Relaxed structures: F-43m SiC(110) on Ia-3d Y3Al5O12(110)

8 cells of SiC(110) on 1 of Y3Al5O12(110), with [1-12] along [1-1-1]; the film is strained by −2.6% and −2.6% in the plane and +1.0% along its normal. The learned potential PET-MAD placed the film on the substrate, for up to three pairs of terminations. DFT then relaxed up to 6 Å on each side of the interface, with the rest of the substrate held and the rest of the film rigid, and the same atoms of each slab alone.

The strained slab of F-43m SiC(110) alone (96 C and 96 Si atoms), relaxed in r2SCAN+rVV10:
192
Lattice="10.3752 0 0 -3.4584 9.7819 0 0 0 30.24" pbc="T T F"
C 4.352 0.36 6.541
C 9.54 0.36 6.541
C 0.894 2.805 6.541
C 6.081 2.805 6.541
C 2.623 5.251 6.54
C 7.811 5.251 6.541
C -0.836 7.696 6.54
C 4.352 7.696 6.54
Si 0.745 1.076 6.797
Si 5.933 1.076 6.798
Si 2.474 3.522 6.797
Si 7.662 3.522 6.798
Si -0.984 5.967 6.797
Si 4.203 5.967 6.797
Si 0.745 8.413 6.797
Si 5.933 8.412 6.797
C 1.776 0.346 8.124
C 6.965 0.346 8.124
Si 3.507 0.957 8.076
Si 8.695 0.957 8.076
C 3.506 2.792 8.124
C 8.694 2.793 8.125
Si 0.05 3.402 8.076
Si 5.237 3.403 8.076
C 0.047 5.238 8.124
C 5.235 5.238 8.124
Si 1.778 5.848 8.075
Si 6.966 5.848 8.076
C 1.777 7.683 8.124
C 6.965 7.683 8.124
Si -1.68 8.293 8.075
Si 3.508 8.293 8.075
C 4.349 0.362 9.676
C 9.537 0.362 9.676
Si 0.907 0.962 9.698
Si 6.094 0.962 9.698
C 0.89 2.808 9.676
C 6.078 2.808 9.676
Si 2.636 3.408 9.698
Si 7.823 3.408 9.698
C 2.62 5.253 9.676
C 7.807 5.253 9.676
Si -0.823 5.853 9.698
Si 4.365 5.854 9.698
C -0.839 7.699 9.676
C 4.349 7.699 9.676
Si 0.907 8.298 9.698
Si 6.094 8.299 9.698
C 1.764 0.356 11.239
C 6.951 0.356 11.239
Si 3.508 0.957 11.233
Si 8.695 0.957 11.233
C 3.493 2.801 11.239
C 8.681 2.802 11.239
Si 0.049 3.403 11.233
Si 5.237 3.403 11.233
C 0.035 5.247 11.239
C 5.222 5.247 11.239
Si 1.779 5.848 11.233
Si 6.966 5.848 11.233
C 1.763 7.692 11.239
C 6.951 7.693 11.239
Si -1.68 8.293 11.233
Si 3.507 8.293 11.233
C 4.355 0.358 12.791
C 9.542 0.358 12.791
Si 0.911 0.959 12.791
Si 6.099 0.959 12.791
C 0.896 2.804 12.791
C 6.084 2.804 12.791
Si 2.641 3.404 12.791
Si 7.828 3.404 12.791
C 2.625 5.249 12.791
C 7.813 5.249 12.791
Si -0.818 5.849 12.791
Si 4.37 5.849 12.791
C -0.833 7.695 12.791
C 4.355 7.695 12.791
Si 0.911 8.295 12.791
Si 6.099 8.295 12.791
C 1.761 0.358 14.344
C 6.949 0.358 14.344
Si 3.505 0.959 14.344
Si 8.693 0.959 14.344
C 3.49 2.804 14.344
C 8.678 2.804 14.344
Si 0.047 3.404 14.344
Si 5.234 3.404 14.344
C 0.032 5.249 14.344
C 5.219 5.249 14.344
Si 1.776 5.849 14.344
Si 6.964 5.849 14.344
C 1.761 7.695 14.344
C 6.949 7.695 14.344
Si -1.682 8.295 14.344
Si 3.505 8.295 14.344
C 4.355 0.358 15.897
C 9.542 0.358 15.897
Si 0.911 0.959 15.898
Si 6.099 0.959 15.898
C 0.896 2.804 15.897
C 6.084 2.804 15.897
Si 2.641 3.404 15.898
Si 7.828 3.404 15.898
C 2.625 5.249 15.897
C 7.813 5.249 15.897
Si -0.818 5.849 15.898
Si 4.37 5.849 15.898
C -0.833 7.695 15.897
C 4.355 7.695 15.897
Si 0.911 8.295 15.898
Si 6.099 8.295 15.898
C 1.761 0.358 17.451
C 6.949 0.358 17.451
Si 3.505 0.959 17.451
Si 8.693 0.959 17.451
C 3.49 2.804 17.451
C 8.678 2.804 17.451
Si 0.047 3.404 17.451
Si 5.234 3.404 17.451
C 0.032 5.249 17.451
C 5.219 5.249 17.451
Si 1.776 5.849 17.451
Si 6.964 5.849 17.451
C 1.761 7.695 17.451
C 6.949 7.695 17.451
Si -1.682 8.295 17.451
Si 3.505 8.295 17.451
C 4.358 0.358 18.997
C 9.545 0.358 18.997
Si 0.914 0.958 19.004
Si 6.102 0.958 19.004
C 0.899 2.803 18.997
C 6.087 2.803 18.997
Si 2.643 3.404 19.004
Si 7.831 3.404 19.004
C 2.628 5.249 18.997
C 7.816 5.249 18.997
Si -0.815 5.849 19.004
Si 4.372 5.849 19.004
C -0.83 7.694 18.997
C 4.358 7.694 18.997
Si 0.914 8.295 19.004
Si 6.102 8.295 19.004
Si 3.503 0.962 20.532
Si 8.69 0.962 20.532
Si 0.044 3.407 20.532
Si 5.232 3.407 20.532
Si 1.773 5.853 20.532
Si 6.961 5.853 20.532
Si -1.685 8.298 20.532
Si 3.503 8.298 20.532
C 1.758 0.362 20.561
C 6.945 0.362 20.561
C 3.487 2.808 20.561
C 8.674 2.808 20.561
C 0.028 5.253 20.561
C 5.216 5.253 20.561
C 1.757 7.699 20.561
C 6.945 7.699 20.561
C 4.37 0.347 22.104
C 9.558 0.347 22.104
C 0.912 2.792 22.104
C 6.1 2.792 22.104
C 2.641 5.238 22.104
C 7.829 5.238 22.104
C -0.817 7.683 22.104
C 4.37 7.683 22.104
Si 0.913 0.957 22.151
Si 6.101 0.957 22.151
Si 2.642 3.403 22.151
Si 7.83 3.403 22.151
Si -0.816 5.848 22.151
Si 4.371 5.848 22.151
Si 0.913 8.293 22.151
Si 6.1 8.293 22.151
Si 3.325 1.084 23.422
Si 8.512 1.084 23.422
Si -0.134 3.53 23.422
Si 5.054 3.53 23.422
Si 1.596 5.975 23.422
Si 6.783 5.975 23.422
Si -1.863 8.421 23.422
Si 3.325 8.421 23.422
C 1.766 0.352 23.678
C 6.953 0.352 23.678
C 3.495 2.798 23.678
C 8.682 2.798 23.678
C 0.036 5.244 23.678
C 5.224 5.244 23.678
C 1.765 7.689 23.678
C 6.953 7.689 23.678
